Relaxed surfaces of NiCo4 (P21/m)

Miller indices refer to the conventional cell with roughly a = 4.3 Å, b = 4.0 Å, c = 6.6 Å, beta = 109.1°. A slab's termination, or an adsorbate's site, needn't be the most stable one. Unless it was free, the lattice is the bulk crystal's, which may come from another functional.

A (010) slab (24 Co and 6 Ni atoms, net moment 47.7 μB), relaxed in r2SCAN:
30
Lattice="4.2585 0 0 -2.1156 6.2297 0 0 0 24.0146" pbc="T T F"
Ni 1.41 4.974 6.99
Co 3.55 1.229 7.061
Co 1.418 2.497 7.074
Co -0.717 3.762 7.066
Co -0.705 6.214 7.062
Co 2.851 0.009 8.986
Ni 0.733 1.252 9.018
Co 2.867 2.491 8.999
Co 0.731 3.737 8.985
Co -1.394 5.001 8.982
Co 3.536 1.228 11.011
Co 1.411 2.497 11.018
Co -0.71 3.75 11.016
Ni 1.421 4.974 11.001
Co -0.698 6.213 11.015
Co 2.841 0.017 13
Ni 0.722 1.256 13.014
Co 2.853 2.48 12.999
Co 0.732 3.733 12.996
Co -1.393 5.002 13.004
Co 3.537 1.228 15.033
Co 1.412 2.493 15.03
Co -0.724 3.739 15.015
Ni 1.41 4.977 14.996
Co -0.708 6.221 15.028
Co 2.86 2.467 16.949
Co 0.725 3.732 16.941
Co 2.848 0.016 16.952
Ni 0.733 1.256 17.025
Co -1.407 5.001 16.953

A (10-3) slab (40 Co and 10 Ni atoms, net moment 79.9 μB), relaxed in r2SCAN:
50
Lattice="3.9978 0 0 0 12.3467 0 0 0 23.3602" pbc="T T F"
Co 2.998 0.034 7.113
Co 2.998 2.546 7.149
Co 2.998 5.008 7.13
Co 2.998 7.478 7.127
Ni 2.998 9.93 7.081
Co 0.999 1.272 7.742
Ni 0.999 3.755 7.68
Co 0.999 8.71 7.719
Co 0.999 11.155 7.73
Co 0.999 6.239 7.757
Co 2.998 1.305 9.174
Co 2.998 3.8 9.188
Ni 2.998 6.266 9.19
Co 2.998 8.698 9.159
Co 2.998 11.181 9.163
Ni 0.999 0.063 9.886
Co 0.999 2.537 9.856
Co 0.999 4.994 9.879
Co 0.999 7.478 9.902
Co 0.999 9.951 9.887
Co 2.998 0.097 11.333
Ni 2.998 2.568 11.315
Co 2.998 5.034 11.323
Co 2.998 7.515 11.328
Co 2.998 9.986 11.337
Co 0.999 1.318 12.023
Co 0.999 3.789 12.032
Co 0.999 6.269 12.037
Ni 0.999 8.735 12.046
Co 0.999 11.207 12.027
Co 2.998 1.352 13.473
Co 2.998 3.826 13.458
Co 2.998 6.31 13.481
Co 2.998 8.767 13.505
Ni 2.998 11.24 13.474
Co 0.999 0.123 14.197
Co 0.999 2.606 14.202
Ni 0.999 5.037 14.17
Co 0.999 7.503 14.173
Co 0.999 9.999 14.186
Co 2.998 0.148 15.63
Co 2.998 2.593 15.641
Co 2.998 5.064 15.604
Co 2.998 10.032 15.618
Ni 2.998 7.549 15.68
Co 0.999 3.825 16.233
Co 0.999 6.296 16.231
Co 0.999 8.758 16.212
Co 0.999 11.269 16.247
Ni 0.999 1.374 16.279

A (20-1) slab (40 Co and 10 Ni atoms, net moment 80.3 μB), relaxed in r2SCAN:
50
Lattice="3.9978 0 0 0 12.4595 0 0 0 23.2372" pbc="T T F"
Co 0.999 1.218 7.082
Co 0.999 3.734 7.11
Co 0.999 6.219 7.101
Co 0.999 8.716 7.132
Ni 0.999 11.2 7.061
Ni 2.998 7.48 7.642
Co 2.998 0.003 7.694
Co 2.998 2.461 7.697
Co 2.998 4.991 7.701
Co 2.998 9.971 7.7
Co 0.999 2.493 9.14
Co 0.999 9.976 9.141
Co 0.999 12.452 9.126
Ni 0.999 4.961 9.153
Co 0.999 7.444 9.151
Ni 2.998 1.25 9.83
Co 2.998 3.721 9.822
Co 2.998 6.231 9.828
Co 2.998 8.701 9.819
Co 2.998 11.234 9.821
Co 0.999 1.22 11.284
Co 0.999 3.737 11.279
Co 0.999 6.202 11.273
Co 0.999 8.715 11.285
Ni 0.999 11.197 11.278
Co 2.998 0.004 11.964
Co 2.998 2.47 11.958
Co 2.998 4.987 11.953
Ni 2.998 7.469 11.959
Co 2.998 9.951 11.952
Co 0.999 2.485 13.415
Ni 0.999 4.957 13.407
Co 0.999 7.432 13.416
Co 0.999 9.965 13.418
Co 0.999 12.435 13.409
Ni 2.998 1.246 14.085
Co 2.998 3.714 14.098
Co 2.998 6.214 14.111
Co 2.998 8.69 14.096
Co 2.998 11.222 14.087
Co 0.999 1.216 15.536
Co 0.999 3.745 15.541
Co 0.999 6.203 15.543
Co 0.999 8.695 15.537
Ni 0.999 11.185 15.595
Co 2.998 2.472 16.127
Co 2.998 9.95 16.106
Co 2.998 12.447 16.136
Co 2.998 4.989 16.156
Ni 2.998 7.466 16.177

A (11-3) slab (48 Co and 12 Ni atoms, net moment 96.5 μB), relaxed in r2SCAN:
60
Lattice="5.841 0 0 1.9307 9.5938 0 0 0 23.8195" pbc="T T F"
Ni 2.939 4.041 7.039
Co 5.719 0.238 7.1
Co 1.496 2.068 7.056
Co 4.588 5.894 7.08
Co 6.131 7.821 7.069
Ni 3.255 0.447 7.311
Co 4.714 2.446 7.329
Co 2.021 6.231 7.348
Co 3.538 8.163 7.298
Co 6.362 4.3 7.365
Co 1.407 0.406 8.923
Co 2.944 2.358 8.902
Co 4.499 4.266 8.904
Ni 6.062 6.175 8.935
Co 1.767 8.086 8.932
Co 4.787 0.78 9.202
Ni 6.351 2.674 9.198
Co 2.08 4.605 9.235
Co 3.628 6.522 9.204
Co 5.162 8.448 9.179
Co 2.931 0.709 10.824
Co 4.505 2.626 10.813
Co 6.053 4.557 10.8
Co 1.763 6.474 10.812
Ni 3.321 8.385 10.807
Co 0.511 1.075 11.113
Co 2.074 2.998 11.107
Ni 3.632 4.908 11.118
Co 5.193 6.822 11.132
Co 6.728 8.738 11.111
Ni 4.489 1.014 12.702
Co 6.046 2.924 12.713
Co 1.768 4.848 12.707
Co 3.323 6.778 12.709
Co 4.858 8.694 12.687
Co 2.067 1.366 13.019
Co 3.616 3.296 13.006
Co 5.189 5.214 12.995
Ni 6.73 7.131 13.013
Co 2.447 9.042 13.007
Co 6.041 1.317 14.584
Ni 1.769 3.249 14.622
Co 3.333 5.142 14.618
Co 4.889 7.068 14.641
Co 6.423 8.994 14.616
Co 3.621 1.656 14.916
Co 5.177 3.564 14.917
Co 6.713 5.517 14.897
Co 2.443 7.43 14.888
Ni 3.989 9.342 14.885
Co 1.758 1.623 16.454
Co 3.406 3.476 16.49
Ni 4.866 5.475 16.508
Co 6.513 7.353 16.522
Co 2.189 9.285 16.472
Co 3.532 0.028 16.739
Co 2.401 5.684 16.72
Ni 5.181 1.881 16.781
Co 0.783 3.854 16.764
Co 3.92 7.695 16.751
